Relaxed structures: amorphous Si48Al36Zr16 oxynitride with 50% N

A learned potential made each cell by melting and quenching, and DFT then relaxed it at 0 K.

A cell of the glass, with its volume free (Al15N29O29Si19Zr6), relaxed in r2SCAN+rVV10:
98
Lattice="10.4276 0 0 0 10.4276 0 0 0 10.4276" pbc="T T T"
O 2.737 4.792 0.024
N 5.6 4.008 0.325
N 10.03 9.012 0.327
Si 8.474 8.434 0.422
Si 5.522 2.294 0.496
Al 1.125 7.902 0.712
N 1.193 0.543 0.996
N 8.238 4.591 0.991
N 0.534 6.1 1.001
Al 2.184 2.057 1.18
Al 5.601 9.014 1.243
O 7.406 9.417 1.2
O 4.068 1.942 1.266
O 8.517 7.113 1.343
Si 1.865 5.114 1.465
Si 9.395 5.741 1.527
O 6.758 1.899 1.588
Zr 8.807 0.583 1.807
N 1.338 3.532 1.946
O 5.598 7.454 2.102
N 2.069 8.57 2.237
O 9.175 2.458 2.547
Zr 7.31 3.571 2.539
Si 1.495 10.187 2.509
O 5.34 10.267 2.586
N 2.797 5.794 2.756
Si 0.014 3.449 2.983
Al 4.371 1.465 3.081
N 9.577 4.959 3.09
N 10.291 10.129 3.106
N 2.525 1.034 3.312
Si 2.183 7.318 3.405
N 5.195 3.214 3.634
Si 5.939 7.052 3.605
Al 3.836 4.644 3.895
N 7.84 0.271 3.965
O 0.706 7.037 4.007
Si 6.262 10.067 3.968
N 7.508 6.474 4.197
O 4.91 6.058 4.404
Si 9.327 9.951 4.434
O 0.265 2.861 4.502
Si 8.646 5.251 4.465
N 6.151 8.49 4.578
N 7.815 3.811 4.656
O 2.924 7.898 4.839
O 5.214 0.552 4.855
Zr 1.949 1.86 5.225
Al 6.164 3.4 5.301
N 2.907 3.821 5.333
Si 7.532 7.779 5.334
N 9.022 8.531 5.318
Al 10.375 7.303 5.481
O 10.146 0.444 5.629
Zr 8.824 2.171 5.638
O 9.57 5.669 5.806
O 2.255 10.328 6.017
Si 2.418 8.741 6.186
Si 5.556 0.993 6.439
N 6.875 2.012 6.408
O 5.274 4.488 6.442
O 4.26 1.981 6.583
Si 3.878 3.576 6.697
Zr 4.923 6.732 6.698
N 0.877 8.129 6.838
N 7.015 7.47 6.963
O 3.614 8.317 7.222
Al 10.304 9.867 7.16
N 9.453 2.967 7.29
O 1.86 2.39 7.374
Al 9.891 4.718 7.407
N 5.695 10.155 7.538
O 8.575 10.27 7.586
Al 7.203 9.211 7.834
O 1.126 5.111 7.992
O 3.694 3.898 8.309
O 9.491 6.282 8.324
Al 0.876 6.919 8.385
Al 7.83 6.782 8.48
N 0.737 0.182 8.584
Si 2.003 1.259 8.552
Zr 7.972 1.817 8.643
N 4.535 6.39 8.558
O 3.427 0.574 8.751
O 7.629 3.743 8.928
Al 2.024 3.901 8.889
Si 4.954 0.1 9.074
Al 3.667 7.973 9.11
O 7.845 8.367 9.309
N 5.926 1.404 9.574
O 6.845 6.066 9.647
N 1.969 7.685 9.567
Al 4.38 4.955 9.675
O 1.892 2.404 9.803
N 4.83 9.128 10.033
Si 0.092 0.126 10.15
N 9.081 1.107 10.235
Si 7.12 4.6 10.182

A cell of the glass, with its volume free (Al14N30O30Si20Zr7), relaxed in r2SCAN+rVV10:
101
Lattice="10.5917 0 0 0 10.5917 0 0 0 10.5917" pbc="T T T"
N 5.897 1.925 0.298
Si 1.887 2.678 0.43
Al 4.69 3.415 0.483
N 5.737 9.765 0.499
N 1.243 4.265 0.837
Zr 8.653 6.712 0.794
Zr 9.704 3.406 0.915
N 0.624 1.657 0.98
O 3.341 2.392 1.005
O 6.736 7.608 1.242
Si 2.378 5.46 1.493
Si 6.674 1.925 1.784
O 3.86 4.745 1.777
O 8.442 5.003 1.905
O 8.169 2.54 2.056
O 5.823 3.271 2.368
Zr 5.923 9.361 2.444
O 9.805 0.029 2.596
Si 0.408 1.103 2.563
N 2.027 6.611 2.701
N 9.318 7.433 2.693
N 6.704 0.658 2.992
O 4.208 10.052 2.973
O 1.829 0.623 3.107
Al 4.348 3.825 3.288
Al 0.261 6.627 3.328
O 0.041 2.506 3.354
Zr 7.403 4.296 3.513
Al 8.453 0.083 3.677
O 0.347 4.951 3.71
Si 3.212 0.386 3.864
O 5.527 4.915 4.152
Si 8.524 7.531 4.19
N 4.042 1.988 4.253
O 3.034 4.367 4.298
Al 2.772 6.124 4.296
N 7.601 9.031 4.362
Al 5.82 1.314 4.627
Si 0.209 3.611 4.553
N 7.568 6.123 4.711
O 6.929 2.698 4.95
N 8.993 0.977 5.131
O 2.899 10.073 5.127
N 9.161 3.925 5.2
O 4.166 6.884 5.332
N 9.816 6.909 5.29
Al 5.818 6.159 5.491
Si 3.107 2.85 5.57
Si 8.399 2.409 5.73
N 1.387 3.245 5.763
Si 8.809 5.563 5.865
N 1.802 6.63 5.855
N 5.74 0.109 6.042
Si 6.853 9.383 5.979
N 0.371 9.249 6.102
Si 0.376 7.592 6.389
O 6.387 7.868 6.448
Al 9.774 0.011 6.469
O 3.739 4.005 6.651
Si 3.229 7.201 6.729
N 3.096 1.544 6.826
Al 2.169 4.924 6.874
Zr 1.994 10.232 6.903
O 8.207 9.672 7.006
O 5.807 5.572 7.195
O 8.503 2.356 7.294
O 3.406 8.684 7.336
Si 4.727 0.967 7.357
N 8.411 5.733 7.469
N 0.369 0.971 7.562
O 5.556 2.337 7.618
Al 1.427 2.462 7.625
Al 5.232 4.036 7.982
N 3.045 6.154 8.031
Al 6.909 6.886 7.96
O 1.054 4.229 8.063
N 0.293 7.249 8.069
Si 8.021 9.687 8.73
N 4.482 0.1 8.837
Al 7.816 2.143 8.852
O 7.137 3.743 8.961
Si 8.176 4.979 8.978
N 7.211 0.486 9.107
N 7.102 8.357 9.07
Al 3.521 9.101 9.163
Si 0.256 8.464 9.281
N 1.666 9.489 9.321
N 9.596 9.621 9.312
O 1.794 2.236 9.427
Zr 0.772 5.676 9.449
Si 3.876 6.075 9.522
Zr 0.243 0.668 9.646
N 4.545 4.53 9.641
O 7.237 6.081 9.749
N 4.563 7.624 9.805
Si 5.745 0.475 9.965
O 9.248 2.168 9.956
N 9.498 4.932 10.053
Si 6.048 8.207 10.385
O 2.545 6.217 10.588
O 10.51 7.408 10.574

A cell of the glass, with its volume free (Al15N29O29Si19Zr6), relaxed in r2SCAN+rVV10:
98
Lattice="10.3431 0 0 0 10.3431 0 0 0 10.3431" pbc="T T T"
N 6.442 3.739 0.191
O 2.613 8.598 0.277
N 1.754 4.344 0.635
Si 7.082 5.287 0.672
Si 10.07 0.645 1.242
N 8.779 4.798 1.243
N 10.17 9.327 1.191
N 3.819 0.46 1.383
O 6.526 1.228 1.37
N 1.207 1.506 1.473
Si 4.769 6.485 1.517
Si 6.204 2.862 1.629
Si 3.432 9.16 1.556
O 8.398 7.427 1.759
N 4.818 8.215 1.916
N 6.158 5.715 2.11
N 0.487 6.433 2.214
O 4.694 2.807 2.252
Si 9.147 6.136 2.336
O 9.012 1.354 2.369
Al 8.995 3.201 2.394
Al 0.719 8.299 2.402
Zr 1.761 4.929 2.562
O 3.524 6.084 2.639
Si 4.199 1.331 2.827
O 2.484 8.671 2.841
N 7.229 3.063 2.968
Al 7.345 0.974 3.052
Si 1.307 1.868 3.135
Al 5.921 8.921 3.211
N 0.345 3.343 3.302
O 7.601 9.475 3.275
N 5.38 0.347 3.693
O 0.659 0.531 3.797
N 2.916 2.018 3.847
O 8.452 5.848 3.768
Al 3.712 7.503 3.782
Al 6.646 6.034 3.894
N 0.185 8.307 4.262
N 5.545 7.554 4.443
Al 8.658 8.743 4.463
Al 6.896 3.237 4.78
O 0.806 5.423 4.836
O 7.328 1.432 4.953
Al 10.269 3.902 5.051
Si 0.457 9.912 5.077
Si 0.927 7.015 5.222
Si 3.581 2.764 5.326
O 3.531 4.393 5.279
O 6.367 4.887 5.263
N 2.65 7.318 5.32
Si 5.736 0.551 5.448
O 5.185 2.238 5.445
O 8.588 3.462 5.414
N 9.195 10.15 5.581
O 8.019 7.629 5.66
Al 8.961 1.753 5.914
O 4.398 9.615 5.926
O 0.355 2.42 5.985
Al 5.761 8.278 6.213
N 1.554 10.159 6.256
Al 2.836 8.966 6.38
N 6.658 9.879 6.521
O 2.991 2.296 6.72
Zr 3.521 5.839 6.736
N 0.253 7.146 6.768
Al 1.521 1.473 6.962
Al 6.631 5.345 7.006
Si 8.908 7.196 6.994
Si 8.266 10.016 7.087
O 8.256 5.803 7.406
N 5.409 6.768 7.389
N 8.727 1.197 7.672
O 5.755 4.125 7.855
O 8.639 8.592 7.921
N 2.589 8.046 7.971
N 2.158 5.439 8.21
Si 1.241 6.963 8.211
O 0.981 1.641 8.659
O 5.957 1.659 8.84
Si 9.66 1.94 8.851
O 9.596 3.559 8.884
O 3.308 0.212 9.039
Si 5.499 3.187 9.153
Si 5.544 7.021 9.217
Si 3.366 8.912 9.182
N 5.034 8.655 9.289
N 0.066 6.942 9.432
N 3.86 3.178 9.605
Al 3.106 4.841 9.776
N 7.08 6.58 9.876
Zr 5.784 0.135 10.039
Zr 0.022 4.986 10.04
O 7.514 9.655 10.041
Zr 2.563 1.726 10.18
N 4.372 6.137 10.234
O 9.341 1.316 10.288
Zr 8.793 8.205 10.269

A cell of the glass, with its volume free (Al14N30O30Si20Zr7), relaxed in r2SCAN+rVV10:
101
Lattice="10.659 0 0 0 10.659 0 0 0 10.659" pbc="T T T"
O 4.185 7.43 0.069
O 9.834 0.635 0.204
Si 3.184 2.51 0.184
O 1.616 7.816 0.235
N 4.027 1.04 0.272
O 6.405 2.749 0.348
Zr 8.16 1.802 0.658
O 8.854 6.075 0.669
Si 5.529 6.921 0.716
N 5.235 5.148 1.058
O 9.233 3.538 1.213
Al 2.994 7.842 1.292
N 7.356 0.07 1.465
Zr 0.869 3.686 1.489
N 3.016 3.425 1.607
Si 3.771 0.286 1.79
O 2.174 0.626 1.87
Si 9.026 5.072 1.918
Zr 9.029 9.497 1.863
Si 3.648 4.864 2.106
N 3.734 9.259 2.181
N 2.715 6.282 2.303
O 5.719 7.043 2.379
N 10.545 5.283 2.674
Si 6.005 5.413 2.68
Si 6.448 0.223 2.93
N 4.967 1.046 2.865
N 7.607 5.039 2.898
N 10.546 10.147 3.024
Si 1.125 0.698 3.102
N 0.612 2.292 3.109
O 8.321 8.141 3.108
Si 1.298 6.092 3.378
N 4.676 4.598 3.545
O 6.101 9.412 3.707
O 7.668 0.833 3.804
O 1.235 7.671 3.914
Al 4.909 2.558 3.978
Zr 3.804 8.788 4.156
Si 7.29 8.435 4.314
Al 0.374 3.529 4.432
N 1.758 4.804 4.399
N 2.119 10.44 4.37
Al 0.632 9.235 4.46
O 6.528 7.138 4.911
Al 7.913 2.048 4.962
N 6.395 3.051 4.982
N 9.202 3.415 5.031
Zr 7.87 4.945 5.025
O 3.592 2.061 5.068
Al 3.433 5.043 5.056
Si 3.117 0.584 5.542
O 8.118 9.237 5.459
O 9.124 6.307 5.724
N 3.737 6.804 5.673
N 4.317 10.034 5.767
O 0.667 2.707 6.024
N 0.002 9.499 6.267
Al 5.557 6.757 6.37
O 1.034 6.713 6.509
Si 8.998 10.124 6.502
N 8.541 1.159 6.587
Al 5.69 3.54 6.579
O 4.064 4.263 6.586
Al 9.685 2.786 6.786
N 6.559 5.233 6.818
Si 2.537 7.073 6.94
N 2.181 0.695 7.028
Zr 9.869 7.343 7.166
Si 1.427 2.166 7.338
Si 4.318 9.284 7.322
N 2.625 8.71 7.449
O 5.373 8.068 7.456
Si 1.338 9.887 7.46
N 5.968 2.241 7.813
N 8.429 3.523 7.941
O 8.699 9.335 7.907
Si 7.632 1.966 7.956
O 2.054 3.381 8.073
O 0.04 1.904 8.233
Al 3.401 4.35 8.243
Si 7.591 5.045 8.202
O 2.846 6.076 8.35
O 4.679 10.27 8.532
N 8.479 6.447 8.606
O 0.368 7.197 8.894
N 0.567 10.082 9.007
N 7.747 0.947 9.353
Zr 5.476 1.1 9.445
Al 8.97 10.169 9.446
O 6.521 4.878 9.457
N 4.16 3.452 9.701
Al 1.64 6.337 9.742
Al 0.514 1.086 9.768
Al 0.361 8.565 9.983
Si 8.369 7.105 10.177
Si 5.586 4.027 10.427
O 1.571 2.224 10.518
N 9.229 8.621 10.526
O 1.289 4.93 10.598
O 6.813 7.453 10.601

A cell of the glass, with its volume free (Al15N29O29Si19Zr6), relaxed in r2SCAN+rVV10:
98
Lattice="10.5205 0 0 0 10.5205 0 0 0 10.5205" pbc="T T T"
N 1.184 8.077 0.008
N 8.46 1.358 0.096
Si 9.532 10.469 0.051
Si 6.692 6.954 0.222
Si 5.241 9.745 0.303
N 3.571 6.619 0.633
Al 4.381 3.11 0.792
O 3.006 2.053 1.025
N 3.69 9.565 1.014
Zr 10.091 7.139 1.081
Al 2.576 8.074 1.15
Si 7.187 1.231 1.306
N 6.475 10.218 1.327
O 6.024 2.476 1.397
N 9.707 9.477 1.444
O 6.046 6.6 1.697
O 0.59 5.549 1.878
Si 4.48 5.999 1.869
O 1.053 0.858 2.211
O 9.688 3.202 2.229
N 4.472 4.335 2.165
Si 2.317 1.843 2.502
Si 0.377 9.959 2.65
Si 0.248 4.282 2.784
N 7.878 1.179 2.867
Al 3.637 9.844 2.884
Al 5.89 3.485 3.04
O 9.252 7.296 2.98
N 1.843 8.903 2.96
Zr 8.023 9.544 3.05
N 1.7 3.324 3.245
Si 8.704 2.543 3.393
O 3.65 6.305 3.365
N 3.516 1.078 3.474
O 7.524 3.722 3.613
O 4.693 8.632 3.651
Al 3.24 4.425 3.766
N 9.814 10.063 3.947
N 10.115 4.913 4.319
Si 9.878 6.614 4.337
N 4.776 3.52 4.639
Si 4.288 7.359 4.568
Si 1.697 8.613 4.759
O 7.287 8.812 4.809
N 9.515 2.5 4.917
O 0.656 7.385 4.858
Al 4.27 1.753 4.968
Al 0.839 3.35 5.122
O 5.278 6.234 5.225
O 2.199 4.686 5.259
Al 8.664 4.176 5.506
O 8.786 6.86 5.5
N 1.454 10.09 5.511
N 3.058 7.875 5.615
Zr 10.163 0.523 5.701
Si 5.336 4.668 5.877
Si 8.074 8.192 6.094
N 6.954 4.408 6.266
N 4.238 0.927 6.522
N 1.188 2.011 6.451
O 8.937 9.562 6.615
Al 2.453 0.479 6.799
Al 2.521 5.292 6.849
N 4.246 4.614 7.239
O 9.338 4.807 7.186
Si 3.116 8.116 7.373
N 7.547 7.496 7.626
N 6.404 10.074 7.635
O 1.499 4.257 7.838
Si 5.266 0.717 7.893
O 8.712 1.521 7.854
N 4.583 7.533 7.91
Al 8.086 10.46 7.92
Zr 7.445 5.183 8.028
N 2.235 6.723 8.047
N 2.553 9.567 8.047
Si 1.279 2.586 8.08
O 10.343 7.862 8.138
Al 6.047 8.415 8.186
Al 4.137 3.054 8.314
O 5.672 2.218 8.352
N 2.695 1.85 8.634
Al 10.391 4.577 8.603
Al 8.813 7.913 8.909
N 10.516 2.863 9.147
Si 0.961 7.227 9.067
Zr 4.035 6.004 9.211
Si 8.913 2.38 9.276
O 8.098 3.801 9.332
O 8.707 9.622 9.375
O 4.734 0.151 9.511
O 6.124 5.882 9.624
O 0.158 5.891 9.69
Zr 2.441 0.107 9.799
O 4.151 3.969 9.833
O 0.456 0.322 9.968
O 5.943 8.355 10.106
N 8.337 7.071 10.509

A cell of the glass, with its volume free (Al14N30O30Si20Zr7), relaxed in r2SCAN+rVV10:
101
Lattice="10.5845 0 0 0 10.5845 0 0 0 10.5845" pbc="T T T"
N 1.547 3.42 0.037
Si 5.585 4.397 0.116
O 9.357 4.88 0.147
N 5.825 0.644 0.251
Zr 1.797 1.169 0.367
N 6.382 5.856 0.495
Al 9.488 0.684 0.562
N 6.913 3.298 0.589
O 6.515 8.494 0.624
Si 6.913 10.048 0.693
O 4.266 4.239 1.074
Al 2.47 4.636 1.089
Al 7.904 4.851 1.201
O 0.044 10.127 1.206
N 9.576 2.328 1.289
N 1.867 6.363 1.27
Al 4.377 1.185 1.393
O 9.69 7.334 1.38
Al 6.978 1.973 1.972
N 7.648 0.157 2.058
N 2.874 0.567 2.155
O 4.053 7.489 2.243
Zr 5.934 6.811 2.438
O 5.271 2.155 2.6
Si 2.422 7.277 2.591
O 2.607 3.924 2.825
N 7.998 5.809 2.8
Si 0.06 9.73 2.787
Si 9.266 6.939 2.872
Si 9.644 2.24 2.956
Al 4.434 3.701 3.017
N 1.59 8.853 3.001
O 5.781 4.804 3.226
O 10.228 0.729 3.415
O 8.003 2.545 3.376
O 10.362 3.598 3.474
N 6.554 8.591 3.472
N 9.264 8.8 3.471
Si 7.769 9.76 3.478
Si 2.7 10.116 3.464
N 2.457 6.38 4.065
O 4.072 9.524 4.149
Si 2.388 4.677 4.317
N 10.135 6.45 4.267
Si 5.314 8.619 4.606
Zr 7.174 4.027 4.715
Si 10.227 4.733 4.671
O 5.121 6.966 4.665
O 7.674 0.061 4.839
O 1.961 0.196 4.774
N 3.931 4.187 4.955
Al 9.566 8.006 5.207
N 1.144 4.605 5.454
Si 4.55 5.717 5.579
O 6.11 2.424 5.658
N 8.924 4.277 5.676
Zr 1.501 6.758 5.901
N 0.467 8.638 6.031
O 5.756 9.089 6.109
Si 1.428 10.038 6.115
N 5.973 5.022 6.355
Zr 6.65 0.632 6.459
O 8.356 7.907 6.481
N 3.472 6.299 6.742
O 2.751 9.498 6.937
O 0.721 0.659 6.978
Zr 4.54 3.281 7.066
O 10.35 6.283 7.119
Al 6.788 8.128 7.269
Al 9.637 4.679 7.352
N 8.139 1.323 7.791
O 2.749 3.117 7.883
Si 6.464 5.31 7.967
Al 9.739 7.738 8.01
N 5.483 1.696 8.113
O 7.067 9.651 8.086
O 7.948 4.495 8.192
O 9.805 9.665 8.347
Si 3.789 6.558 8.381
N 5.74 6.874 8.357
Si 0.439 0.344 8.541
O 0.225 4.017 8.554
Si 2.981 9.433 8.567
Si 8.38 10.439 8.572
O 4.458 10.049 8.797
N 5.534 4.201 8.936
Si 1.896 3.986 8.986
Zr 7.15 2.654 9.056
N 8.35 7.273 9.165
N 3.137 7.891 9.157
N 2.785 5.417 9.288
N 1.781 10.334 9.341
O 0.354 7.292 9.431
Si 4.77 0.888 9.46
N 10.333 1.431 9.634
Al 6.751 7.256 9.956
Al 1.925 6.923 10.117
O 8.214 10.381 10.223
N 3.621 1.693 10.353
Al 10.299 3.302 10.404
Al 9.602 6.663 10.378
